Relaxed structures from a DFT study of Al(CH2CHCH2)(C2H5)2 adsorbed on Al/Co-terminated CoAl(110)

They can include metastable forms and reference structures, such as a clean host or a free molecule. Learned potentials proposed many of the starting structures, and made any amorphous part.

A slab (Al33C7Co32H15), relaxed in rev-vdW-DF2 with the first 32 atoms held:
87
Lattice="9.8332 0 0 -3.2777 9.2708 0 0 0 25" pbc="T T F"
Al 0 0 6
Co 2.458 0 6
Al 4.917 0 6
Co 7.375 0 6
Co -0.819 2.318 6
Al 1.639 2.318 6
Co 4.097 2.318 6
Al 6.555 2.318 6
Al -1.639 4.635 6
Co 0.819 4.635 6
Al 3.278 4.635 6
Co 5.736 4.635 6
Co -2.458 6.953 6
Al 0 6.953 6
Co 2.458 6.953 6
Al 4.917 6.953 6
Co 0.819 1.159 8.007
Al 3.278 1.159 8.007
Co 5.736 1.159 8.007
Al 8.194 1.159 8.007
Al 0 3.477 8.007
Co 2.458 3.477 8.007
Al 4.917 3.477 8.007
Co 7.375 3.477 8.007
Co -0.819 5.794 8.007
Al 1.639 5.794 8.007
Co 4.097 5.794 8.007
Al 6.555 5.794 8.007
Al -1.639 8.112 8.007
Co 0.819 8.112 8.007
Al 3.278 8.112 8.007
Co 5.736 8.112 8.007
Co 7.38 0.004 9.993
Al 1.658 2.318 10.044
Co 4.085 2.322 10.003
Al 6.566 2.316 10.043
Co 9.003 2.331 10.01
Co 0.818 4.63 10.012
Al 3.269 4.623 10.03
Co 5.727 4.633 10.006
Al 8.189 4.641 10.002
Co 2.469 6.94 9.996
Co -2.441 6.955 9.996
Al -0.003 6.957 10.036
Al 4.91 6.964 10.021
Al -3.276 9.269 9.984
Co -0.817 9.268 9.996
Al 1.643 9.266 10.001
Co 0.82 1.106 11.942
Co 5.73 1.108 11.942
Co 0.86 8.134 11.942
Co 5.784 8.163 11.931
Al 0.034 3.413 12.022
Al 4.974 3.411 12.034
Co -0.847 5.723 12.023
Al 1.593 5.822 12.039
Co 4.084 5.762 11.985
Al 6.505 5.86 11.989
Al 3.279 1.153 12.111
Al 8.195 1.169 12.119
Co 7.431 3.581 12.068
Al 3.307 8.112 12.102
Co 2.527 3.549 12.155
Al -1.594 8.101 12.159
C -1.297 4.287 13.693
H -0.925 5.403 13.733
H 4.24 5.998 13.736
C 7.104 4.24 13.945
Al 1.243 2.187 14.011
C 2.526 4.498 14.03
H 1.688 5.211 14.21
H 6.636 5.212 14.189
C 3.812 5.21 14.45
C -0.365 3.407 14.527
H 6.736 3.455 14.617
H 4.613 4.495 14.672
H 2.352 3.77 14.856
H 3.771 0.411 15.012
H 8.838 2.624 14.992
H 0.047 4.022 15.35
H 3.656 5.838 15.349
H 4.061 2.044 15.621
C 1.952 1.426 15.71
C 3.457 1.134 15.783
H 1.384 0.49 15.87
H 1.655 2.098 16.536
H 3.754 0.717 16.759

A slab (Al33C7Co32H15), relaxed in rev-vdW-DF2 with the first 32 atoms held:
87
Lattice="9.8332 0 0 -3.2777 9.2708 0 0 0 25" pbc="T T F"
Al 0 0 6
Co 2.458 0 6
Al 4.917 0 6
Co 7.375 0 6
Co -0.819 2.318 6
Al 1.639 2.318 6
Co 4.097 2.318 6
Al 6.555 2.318 6
Al -1.639 4.635 6
Co 0.819 4.635 6
Al 3.278 4.635 6
Co 5.736 4.635 6
Co -2.458 6.953 6
Al 0 6.953 6
Co 2.458 6.953 6
Al 4.917 6.953 6
Co 0.819 1.159 8.007
Al 3.278 1.159 8.007
Co 5.736 1.159 8.007
Al 8.194 1.159 8.007
Al 0 3.477 8.007
Co 2.458 3.477 8.007
Al 4.917 3.477 8.007
Co 7.375 3.477 8.007
Co -0.819 5.794 8.007
Al 1.639 5.794 8.007
Co 4.097 5.794 8.007
Al 6.555 5.794 8.007
Al -1.639 8.112 8.007
Co 0.819 8.112 8.007
Al 3.278 8.112 8.007
Co 5.736 8.112 8.007
Al 0.001 0 9.997
Co 7.364 0.012 9.995
Al 1.63 2.326 10.01
Co 4.114 2.307 10.006
Co 9.003 2.321 9.988
Al -1.637 4.638 10.007
Co 0.814 4.643 9.999
Al 3.275 4.634 10.005
Co 5.74 4.625 9.989
Co -2.454 6.948 9.989
Al 4.923 6.945 10.005
Al -0.001 6.957 10.046
Co 2.437 6.965 10.003
Co -0.796 9.261 10.002
Al 4.922 0.004 10.077
Al 6.548 2.309 10.057
Co 0.801 1.15 11.912
Co 2.453 3.496 11.935
Co -0.852 5.768 11.944
Co 4.088 5.785 11.915
Co 5.744 8.12 11.921
Co 7.384 3.495 11.965
Al 3.343 8.082 12.034
Al 3.214 1.192 12.062
Al 8.207 1.165 12.101
Al 4.908 3.49 12.11
Al 1.643 5.8 12.114
Al 6.533 5.785 12.148
Al -1.673 8.113 12.069
Co 0.812 8.118 12.124
Co 5.715 1.124 12.184
Al -0.007 3.464 12.155
C 0.938 8.981 14.039
C 5.452 0.516 14.148
C 0.929 7.55 14.106
Al 6.896 2.764 14.186
H 3.294 0.224 14.355
H 0.021 7.065 14.477
H 1.846 7.063 14.465
H 3.019 9.19 14.53
H 8.638 0.859 14.82
H 5.271 1.354 14.849
H 6.157 5.867 14.843
H 0.211 2.978 14.914
H 4.608 3.862 14.952
C 8.247 1.773 15.306
C 5.63 3.798 15.37
C 6.122 5.207 15.729
C -0.412 2.648 15.765
H 7.679 1.421 16.188
H 7.137 5.197 16.159
H 5.541 3.197 16.296
H -0.753 3.558 16.284
H 0.263 2.113 16.454
H 5.461 5.706 16.459

A slab (Al33C7Co32H15), relaxed in rev-vdW-DF2 with the first 32 atoms held:
87
Lattice="9.8332 0 0 -3.2777 9.2708 0 0 0 25" pbc="T T F"
Al 0 0 6
Co 2.458 0 6
Al 4.917 0 6
Co 7.375 0 6
Co -0.819 2.318 6
Al 1.639 2.318 6
Co 4.097 2.318 6
Al 6.555 2.318 6
Al -1.639 4.635 6
Co 0.819 4.635 6
Al 3.278 4.635 6
Co 5.736 4.635 6
Co -2.458 6.953 6
Al 0 6.953 6
Co 2.458 6.953 6
Al 4.917 6.953 6
Co 0.819 1.159 8.007
Al 3.278 1.159 8.007
Co 5.736 1.159 8.007
Al 8.194 1.159 8.007
Al 0 3.477 8.007
Co 2.458 3.477 8.007
Al 4.917 3.477 8.007
Co 7.375 3.477 8.007
Co -0.819 5.794 8.007
Al 1.639 5.794 8.007
Co 4.097 5.794 8.007
Al 6.555 5.794 8.007
Al -1.639 8.112 8.007
Co 0.819 8.112 8.007
Al 3.278 8.112 8.007
Co 5.736 8.112 8.007
Al 0.001 0 9.997
Co 7.364 0.012 9.996
Al 1.631 2.326 10.01
Co 4.114 2.307 10.006
Co 9.003 2.321 9.988
Al -1.637 4.638 10.007
Co 0.815 4.643 9.999
Al 3.276 4.635 10.005
Co 5.74 4.625 9.99
Co -2.454 6.948 9.989
Al 4.923 6.944 10.005
Al -0.001 6.957 10.046
Co 2.437 6.965 10.003
Co -0.795 9.262 10.002
Al 4.922 0.004 10.077
Al 6.548 2.308 10.057
Co 0.802 1.15 11.911
Co 2.454 3.496 11.935
Co -0.852 5.769 11.944
Co 4.088 5.785 11.916
Co 5.744 8.119 11.921
Co 7.385 3.493 11.966
Al 3.342 8.082 12.035
Al 3.214 1.192 12.061
Al 8.208 1.163 12.1
Al 4.909 3.489 12.111
Al 1.644 5.8 12.114
Al 6.533 5.785 12.149
Al -1.673 8.113 12.068
Co 0.811 8.119 12.125
Co 5.715 1.125 12.184
Al -0.007 3.464 12.154
C 0.933 8.988 14.039
C 5.447 0.522 14.149
C 0.924 7.557 14.107
Al 6.914 2.751 14.188
H 3.288 0.23 14.353
H 0.016 7.072 14.478
H 1.841 7.071 14.467
H 3.011 9.196 14.534
H 8.58 0.782 14.825
H 5.265 1.363 14.847
H 0.279 2.797 14.852
H 4.67 3.942 14.941
H 6.35 5.853 14.894
C 8.248 1.726 15.3
C 5.678 3.814 15.376
C -0.355 2.539 15.72
C 6.242 5.187 15.769
H 7.679 1.42 16.199
H -0.63 3.488 16.209
H 7.239 5.108 16.232
H 5.539 3.203 16.288
H 0.291 1.986 16.422
H 5.589 5.717 16.483

A slab (Al33C7Co32H15), relaxed in rev-vdW-DF2 with the first 32 atoms held:
87
Lattice="9.8332 0 0 -3.2777 9.2708 0 0 0 25" pbc="T T F"
Al 0 0 6
Co 2.458 0 6
Al 4.917 0 6
Co 7.375 0 6
Co -0.819 2.318 6
Al 1.639 2.318 6
Co 4.097 2.318 6
Al 6.555 2.318 6
Al -1.639 4.635 6
Co 0.819 4.635 6
Al 3.278 4.635 6
Co 5.736 4.635 6
Co -2.458 6.953 6
Al 0 6.953 6
Co 2.458 6.953 6
Al 4.917 6.953 6
Co 0.819 1.159 8.007
Al 3.278 1.159 8.007
Co 5.736 1.159 8.007
Al 8.194 1.159 8.007
Al 0 3.477 8.007
Co 2.458 3.477 8.007
Al 4.917 3.477 8.007
Co 7.375 3.477 8.007
Co -0.819 5.794 8.007
Al 1.639 5.794 8.007
Co 4.097 5.794 8.007
Al 6.555 5.794 8.007
Al -1.639 8.112 8.007
Co 0.819 8.112 8.007
Al 3.278 8.112 8.007
Co 5.736 8.112 8.007
Co 7.366 0.002 9.988
Co -0.811 2.313 10.005
Al 1.631 2.305 10.04
Co 4.089 2.311 9.992
Al 6.546 2.318 10.003
Al -1.642 4.647 10.029
Co 0.815 4.636 9.989
Al 3.298 4.629 10.01
Co 5.745 4.635 9.989
Co -2.446 6.96 10.013
Al 0.01 6.951 10.01
Co 2.457 6.964 9.994
Al 4.92 6.952 9.982
Co -0.828 9.261 10.032
Al 1.635 9.263 10.05
Al 9.824 0.018 10.05
Co 2.469 3.467 11.931
Co 7.346 3.459 11.929
Co 4.145 5.842 11.921
Co 5.692 8.092 11.943
Co 5.738 1.2 11.95
Al -0.036 3.519 12.041
Al 1.746 5.752 12.008
Co -0.753 5.852 12.025
Al 3.305 1.14 12.058
Al 8.16 1.152 12.085
Al 4.907 3.508 12.144
Al 6.57 5.792 12.111
Co 0.753 8.033 12.092
Al -1.686 8.143 12.077
Al 3.25 8.129 12.123
Co 0.801 1.239 12.197
H -0.515 5.969 13.692
C -0.372 7.148 13.691
C 1.012 7.471 14.009
Al 6.643 8.963 14.025
H 1.978 2.351 14.184
C 1.021 1.799 14.261
H 1.676 6.626 14.261
H -0.024 3.715 14.514
C -1.5 7.788 14.494
H 1.186 8.312 14.691
H 1.336 1.02 14.998
H 8.815 2.328 14.961
C 0.013 2.713 14.977
H -2.067 6.974 14.983
H -1.046 8.404 15.29
H 7.891 0.259 15.509
H 5.026 7.826 15.544
C 5.467 8.838 15.624
H 0.303 2.869 16.031
C 6.128 9.017 16.997
H 0.008 0.75 17.119
H -2.892 8.29 17.156
H 5.411 8.879 17.823

A slab (Al33C7Co32H15), relaxed in rev-vdW-DF2 with the first 32 atoms held:
87
Lattice="9.8332 0 0 -3.2777 9.2708 0 0 0 25" pbc="T T F"
Al 0 0 6
Co 2.458 0 6
Al 4.917 0 6
Co 7.375 0 6
Co -0.819 2.318 6
Al 1.639 2.318 6
Co 4.097 2.318 6
Al 6.555 2.318 6
Al -1.639 4.635 6
Co 0.819 4.635 6
Al 3.278 4.635 6
Co 5.736 4.635 6
Co -2.458 6.953 6
Al 0 6.953 6
Co 2.458 6.953 6
Al 4.917 6.953 6
Co 0.819 1.159 8.007
Al 3.278 1.159 8.007
Co 5.736 1.159 8.007
Al 8.194 1.159 8.007
Al 0 3.477 8.007
Co 2.458 3.477 8.007
Al 4.917 3.477 8.007
Co 7.375 3.477 8.007
Co -0.819 5.794 8.007
Al 1.639 5.794 8.007
Co 4.097 5.794 8.007
Al 6.555 5.794 8.007
Al -1.639 8.112 8.007
Co 0.819 8.112 8.007
Al 3.278 8.112 8.007
Co 5.736 8.112 8.007
Co -0.82 2.326 9.987
Al 1.643 2.317 9.991
Co 4.096 2.308 9.998
Al 6.549 2.325 10.004
Al -1.639 4.638 10.033
Co 0.805 4.635 9.994
Al 3.291 4.617 10.011
Co 5.741 4.643 9.985
Al 0.008 6.946 10.007
Co -2.462 6.971 10.031
Co 2.462 6.952 9.987
Al 4.928 6.967 10.035
Co -0.814 9.248 10.022
Al 1.623 9.265 10.041
Co 4.103 9.268 10.001
Al 9.816 0.005 10.051
Co 0.825 1.206 11.947
Co 5.742 1.196 11.935
Co 2.435 3.43 11.937
Co 7.345 3.467 11.943
Co 4.124 5.789 11.921
Al 1.726 5.719 12.009
Co -0.779 5.846 12.022
Al 3.223 8.129 12.014
Al 3.279 1.138 12.131
Al 8.192 1.201 12.075
Al -0.018 3.49 12.136
Al 4.89 3.478 12.145
Al 6.574 5.778 12.055
Co 0.771 7.995 12.075
Al -1.674 8.157 12.083
Co 5.655 8.123 12.195
H -0.636 6.02 13.698
C -0.337 7.171 13.663
Al 0.349 0.038 14.03
C 1.072 7.333 13.962
H 1.643 6.416 14.204
H 4.788 6.803 14.171
C 5.157 7.841 14.277
H 3.183 8.816 14.389
C -1.342 7.986 14.467
H 1.337 8.134 14.659
H 0.142 3.189 14.983
H 5.985 7.66 15.002
C 4.085 8.671 15.003
H -0.765 8.712 15.067
H 7.703 0.416 15.245
H -1.847 7.296 15.17
H 8.399 2.49 15.371
C 0.277 1.133 15.701
C -0.378 2.518 15.688
H 3.778 8.185 15.946
H 1.344 1.25 15.97
H -0.163 0.51 16.502
H -0.346 3.002 16.678
